Relaxed structures: amorphous Fe49Co36Hf15

A learned potential made each cell by melting and quenching, and DFT then relaxed it at 0 K.

A cell of the glass, with its volume free (36 Co, 49 Fe and 15 Hf atoms), relaxed in r2SCAN:
100
Lattice="10.8884 0 0 0 10.8884 0 0 0 10.8884" pbc="T T T"
Hf 3.99 2.124 0.147
Fe 2.338 10.675 0.203
Hf 6.504 7.355 0.322
Co 0.996 8.414 0.343
Hf 1.123 2.646 0.388
Fe 5.08 4.84 0.354
Co 8.282 0.539 0.478
Co 10.06 6.209 0.558
Co 7.56 4.737 0.795
Hf 9.317 8.637 1.027
Fe 3.413 6.707 1.184
Co 6.779 9.72 1.333
Fe 1.222 5.248 1.378
Co 6.224 1.045 1.456
Fe 9.847 4.037 1.536
Co 4.328 10.599 1.51
Co 8.164 2.443 1.786
Co 10.416 1.411 1.95
Fe 5.886 3.329 1.938
Fe 2.429 9.102 2.069
Fe 8.43 6.344 2.234
Co 0.266 10.051 2.229
Fe 2.13 1.035 2.32
Fe 4.916 8.495 2.266
Fe 3.393 4.076 2.392
Fe 0.631 7.41 2.482
Hf 5.68 5.865 2.905
Fe 4.403 1.613 2.98
Fe 7.297 8.257 3.027
Hf 8.581 10.763 3.14
Co 10.215 5.534 3.322
Hf 0.836 3.277 3.494
Fe 7.847 4.223 3.505
Fe 3.305 7.324 3.535
Co 1.828 5.617 3.638
Fe 6.746 1.827 3.66
Co 5.975 10.3 3.685
Fe 9.747 8.315 3.823
Fe 9.232 2.245 4.064
Hf 3.559 10.15 4.228
Fe 5.175 3.547 4.37
Fe 1.349 8.558 4.535
Hf 0.687 0.342 4.59
Co 2.883 2.267 4.616
Fe 8.179 6.601 4.705
Fe 5.505 7.832 4.791
Co 3.889 5.416 5.042
Co 0.184 6.633 5.206
Fe 7.874 9.085 5.282
Co 7.177 0.414 5.487
Fe 6.401 5.277 5.465
Fe 5.047 1.451 5.599
Fe 7.431 2.891 5.669
Hf 9.744 4.28 5.755
Fe 1.692 4.884 5.943
Fe 3.176 7.515 5.895
Fe 10.379 9.261 6.072
Fe 1.024 2.487 6.413
Co 2.864 0.953 6.647
Hf 9.337 1.012 6.585
Co 3.673 3.528 6.553
Co 2.158 9.595 6.623
Fe 6.947 7.471 6.8
Hf 5.099 9.791 6.768
Fe 9.432 7.232 6.903
Fe 4.928 6.251 7.201
Fe 5.952 3.601 7.316
Fe 7.928 5.309 7.31
Fe 1.047 7.503 7.32
Co 0.592 0.169 7.497
Fe 6.716 1.262 7.583
Co 0.041 5.25 7.731
Fe 7.716 9.737 7.657
Co 2.743 5.639 7.906
Co 8.447 3.176 8.046
Fe 4.445 1.73 8.247
Co 3.382 8.084 8.202
Co 9.928 9.343 8.376
Fe 2.185 3.43 8.515
Co 10.725 2.543 8.552
Fe 5.783 8.189 8.774
Co 3.53 10.42 8.825
Co 8.519 0.86 9.028
Fe 1.926 1.129 9.049
Co 4.441 4.169 8.954
Fe 8.191 7.405 9.031
Fe 6.497 5.511 9.146
Co 1.461 9.252 9.078
Co 10.529 7.254 9.362
Fe 8.949 4.983 9.655
Fe 4.294 6.495 9.706
Fe 1.885 6.828 9.814
Fe 0.424 4.762 9.931
Hf 5.817 10.659 9.917
Hf 6.782 2.791 10.04
Co 8.025 9.507 9.985
Hf 10.634 0.08 10.291
Co 9.419 2.643 10.53
Co 2.78 4.683 10.59
Co 3.685 8.655 10.633

A cell of the glass, with its volume free (36 Co, 49 Fe and 15 Hf atoms), relaxed in r2SCAN:
100
Lattice="10.8937 0 0 0 10.8937 0 0 0 10.8937" pbc="T T T"
Co 4.733 5.774 0.016
Co 7.417 6.251 0.037
Fe 9.556 0.487 0.307
Fe 9.885 7.233 0.382
Co 3.069 9.803 0.466
Fe 9.789 2.925 0.656
Fe 2.316 5.852 0.695
Fe 3.556 3.659 0.949
Fe 5.466 2.008 1.16
Fe 1.223 8.124 1.305
Fe 0.098 5.229 1.39
Fe 1.068 10.785 1.37
Co 1.081 2.318 1.629
Co 5.877 4.303 1.575
Co 3.713 7.782 1.588
Co 9.988 9.303 1.612
Fe 8.033 7.986 1.672
Hf 7.357 10.685 1.685
Co 7.81 2.355 1.807
Hf 8.347 5.101 2.05
Fe 5.982 6.719 1.989
Fe 4.667 10.154 2.049
Fe 3.172 1.306 2.307
Fe 3.971 5.64 2.511
Co 9.852 0.528 2.704
Fe 1.898 4.406 2.7
Fe 10.216 7.092 3.016
Co 6.21 8.806 3.03
Co 1.826 6.887 3.107
Fe 2.554 9.573 3.166
Fe 5.545 1.084 3.361
Hf 10.073 2.969 3.502
Fe 1.096 0.732 3.748
Fe 0.236 9.281 3.722
Co 7.038 3.407 3.844
Hf 4.301 3.532 3.927
Co 7.869 7.086 3.852
Fe 8.693 9.259 3.85
Co 8.002 1.297 3.984
Fe 4.11 7.686 3.962
Fe 6.05 5.648 4.11
Co 1.644 2.912 4.373
Fe 4.51 10.097 4.642
Fe 3.301 1.2 4.838
Fe 8.672 5.013 4.794
Co 3.171 5.725 4.923
Co 6.966 10.501 4.886
Hf 0.447 5.408 5.056
Fe 1.437 7.804 5.35
Co 6.178 8.27 5.285
Hf 9.84 0.405 5.607
Fe 9.633 7.555 5.594
Fe 1.79 10.103 5.654
Hf 5.775 1.813 5.938
Co 8.381 2.723 5.937
Co 6.688 4.396 6.085
Fe 1.328 1.537 6.221
Co 10.628 3.245 6.21
Fe 5.034 6.359 6.275
Fe 7.514 6.666 6.309
Fe 2.326 3.91 6.377
Fe 3.847 8.487 6.465
Co 8.084 9.318 6.613
Fe 5.691 10.149 6.879
Co 4.566 4.229 7.031
Fe 10.686 9.223 7.021
Fe 9.077 5.004 7.15
Fe 2.391 6.298 7.11
Co 3.452 10.882 7.085
Fe 7.702 0.726 7.371
Fe 3.533 2.231 7.611
Fe 0.104 6.928 7.564
Fe 6.138 8.09 7.816
Co 2.043 8.611 7.936
Co 0.964 0.127 8.006
Fe 0.531 4.637 7.969
Co 6.998 2.944 8.13
Co 1.366 2.543 8.35
Fe 5.404 1.068 8.545
Hf 9.606 2.324 8.507
Fe 4.222 6.971 8.498
Hf 8.729 7.791 8.625
Co 9.403 10.59 8.631
Hf 6.4 5.44 8.692
Co 4.204 9.632 8.938
Co 6.954 9.972 8.991
Hf 3.084 4.586 9.198
Co 0.893 6.491 9.793
Co 5.159 3.034 9.934
Hf 9.523 5.078 9.858
Hf 0.445 9.344 9.926
Fe 7.449 1.213 10.064
Co 0.46 1.263 10.143
Fe 2.877 7.809 10.139
Hf 2.96 1.387 10.29
Co 0.948 3.704 10.503
Fe 7.389 3.578 10.633
Co 8.494 9.329 10.611
Fe 5.202 0.059 10.674
Hf 5.742 8.305 10.695

A cell of the glass, with its volume free (36 Co, 49 Fe and 15 Hf atoms), relaxed in r2SCAN:
100
Lattice="10.8923 0 0 0 10.8923 0 0 0 10.8923" pbc="T T T"
Co 2.809 7.118 0.013
Fe 8.948 3.784 0.144
Fe 8.053 6.136 0.064
Fe 2.961 9.55 0.119
Fe 9.122 1.252 0.626
Fe 5.408 6.728 0.601
Co 2.048 1.036 0.716
Co 7.044 2.41 0.86
Co 9.687 7.883 0.868
Hf 0.659 3.328 1.09
Hf 4.178 2.659 1.351
Fe 8.304 9.834 1.419
Fe 5.832 9.076 1.536
Hf 0.559 9.956 1.774
Fe 3.9 10.87 1.826
Hf 0.935 6.497 1.948
Co 7.558 7.528 1.922
Fe 3.608 5.379 1.966
Hf 6.526 4.887 2.058
Fe 9.276 5.743 2.215
Co 6.157 0.423 2.319
Hf 3.421 8.167 2.336
Fe 8.763 3.324 2.55
Co 8.326 0.877 2.82
Fe 10.533 1.6 2.862
Fe 2.133 1.535 3.015
Fe 6.463 2.549 3.238
Co 9.656 8.397 3.167
Co 5.549 7.225 3.285
Fe 2.152 3.947 3.482
Fe 10.675 4.335 3.563
Fe 7.39 9.37 3.622
Co 4.407 1.309 3.826
Fe 4.492 3.969 3.832
Co 1.407 8.378 3.919
Co 5.12 9.77 3.864
Fe 2.861 10.268 3.981
Fe 7.746 6.573 4.113
Co 0.626 10.886 4.24
Fe 2.66 6.157 4.272
Fe 10.556 6.652 4.439
Fe 8.992 2.368 4.83
Co 6.872 4.224 4.834
Fe 9.157 10.77 4.82
Fe 6.814 0.949 4.946
Fe 0.642 2.55 4.935
Fe 5.106 5.909 5.179
Co 10.65 9.021 5.335
Fe 3.608 8.153 5.37
Fe 6.14 8.226 5.417
Co 2.613 1.426 5.494
Fe 9.096 4.8 5.452
Co 8.54 8.302 5.472
Co 5.193 2.516 5.702
Co 3.18 3.854 5.887
Co 1.876 9.841 6.056
Hf 0.788 4.903 6.196
Co 1.307 7.517 6.251
Hf 4.498 10.679 6.325
Fe 0.111 0.776 6.393
Fe 7.308 10.098 6.449
Fe 7.267 6.141 6.517
Co 7.531 3.11 6.703
Fe 3.154 6.148 6.824
Fe 9.822 6.947 6.839
Fe 8.668 1.036 7.054
Co 9.97 2.988 7.073
Co 1.438 2.638 7.35
Fe 5.156 7.465 7.377
Co 3.827 2.165 7.631
Hf 5.492 4.427 7.686
Co 6.213 1.225 7.77
Fe 7.772 8.215 7.817
Hf 10.475 9.484 7.832
Co 2.053 0.46 7.858
Hf 2.85 8.773 8.281
Co 5.855 9.558 8.331
Fe 2.789 4.314 8.385
Hf 8.887 4.928 8.481
Hf 0.991 6.466 8.736
Co 8.144 10.516 8.84
Co 0.449 4.008 9.114
Co 3.941 6.4 9.069
Hf 10.46 1.597 9.202
Fe 7.693 2.353 9.21
Fe 6.513 6.568 9.182
Fe 3.942 0.249 9.304
Fe 9.429 7.531 9.413
Fe 5.12 2.488 9.614
Fe 2.416 2.383 9.767
Fe 1.24 10.618 9.891
Fe 4.902 8.552 10.141
Co 6.652 4.33 10.303
Co 7.397 8.479 10.427
Fe 9.736 9.925 10.39
Fe 0.812 8.327 10.525
Hf 6.312 0.19 10.596
Co 4.411 4.701 10.563
Co 2.124 4.91 10.725
Co 10.456 5.626 10.741

A cell of the glass, with its volume free (36 Co, 49 Fe and 15 Hf atoms), relaxed in r2SCAN:
100
Lattice="10.8934 0 0 0 10.8934 0 0 0 10.8934" pbc="T T T"
Fe 1.681 0.528 0.051
Fe 5.301 2.209 0.055
Fe 5.956 6.376 0.137
Co 0.81 6.888 0.091
Fe 7.453 8.25 0.153
Co 3.914 0.354 0.386
Hf 8.949 5.737 0.367
Co 2.965 2.876 0.485
Co 2.422 8.874 0.538
Co 0.587 4.521 0.711
Hf 3.241 6.309 1.102
Hf 6.621 10.824 1.089
Fe 0.249 2.205 1.245
Co 8.727 2.552 1.198
Fe 9.607 0.154 1.259
Co 4.794 4.17 1.553
Hf 10.081 8.331 1.63
Fe 5.656 8.407 2.013
Co 6.545 2.455 2.094
Fe 7.165 4.643 2.12
Co 0.928 10.288 2.141
Co 7.646 6.982 2.238
Co 3.764 9.962 2.317
Co 2.365 1.144 2.362
Co 0.604 6.197 2.379
Co 4.56 1.478 2.607
Hf 2.058 3.765 2.824
Fe 1.999 8.133 2.755
Co 8.001 9.425 2.755
Fe 5.32 6.136 2.884
Fe 8.27 1.193 3.126
Hf 9.804 4.032 3.063
Fe 0.361 1.558 3.551
Fe 3.101 6.042 3.743
Fe 6.087 10.384 3.697
Co 9.967 10.506 3.677
Fe 9.255 6.664 3.922
Fe 4.195 8.432 4.016
Hf 4.94 3.712 4.123
Fe 6.594 7.798 4.192
Fe 0.171 8.422 4.249
Fe 7.143 5.443 4.404
Fe 1.897 10.193 4.437
Co 7.506 3.023 4.471
Fe 0.588 5.766 4.619
Co 2.642 2.037 4.744
Co 4.148 0.163 4.776
Fe 8.57 8.724 4.97
Fe 9.521 2.048 5.241
Fe 0.641 3.44 5.279
Fe 2.15 7.509 5.346
Fe 8.043 0.161 5.431
Fe 6.055 1.467 5.546
Co 2.807 4.591 5.548
Hf 4.864 6.48 5.839
Fe 0.68 1.107 5.922
Fe 6.147 9.411 5.925
Hf 9.123 4.779 6.026
Fe 10.261 10.083 5.954
Fe 6.373 4.214 6.441
Fe 3.767 9.117 6.362
Co 4.206 2.521 6.502
Fe 7.449 6.953 6.48
Co 2.735 0.537 6.712
Co 1.444 9.377 6.71
Hf 10.362 7.458 6.775
Fe 1.053 5.298 6.949
Fe 7.867 2.392 6.976
Fe 4.846 0.225 7.334
Co 2.05 2.868 7.259
Fe 8.362 9.152 7.441
Co 2.89 7.017 7.503
Co 9.38 0.6 7.61
Co 7.047 0.154 7.692
Co 3.929 4.545 7.724
Hf 10.44 2.933 7.874
Fe 1.098 0.678 8.328
Fe 5.717 2.719 8.356
Co 10.669 9.647 8.365
Fe 5.857 5.676 8.451
Hf 5.862 8.499 8.516
Fe 8.02 4.367 8.558
Fe 10.227 5.601 8.827
Fe 7.962 6.827 8.864
Co 1.125 7.597 8.855
Hf 2.939 9.744 9.008
Fe 3.399 1.931 9.071
Hf 1.924 4.863 9.384
Fe 5.55 0.164 9.583
Fe 3.85 6.96 9.595
Hf 7.87 1.775 9.691
Co 9.744 7.904 9.74
Fe 8.57 10.008 9.809
Co 1.123 2.541 9.902
Fe 10.291 0.92 9.986
Fe 4.444 4.407 10.089
Co 9.769 3.595 10.248
Co 0.352 9.568 10.539
Co 6.823 4.063 10.653
Co 4.74 8.867 10.877
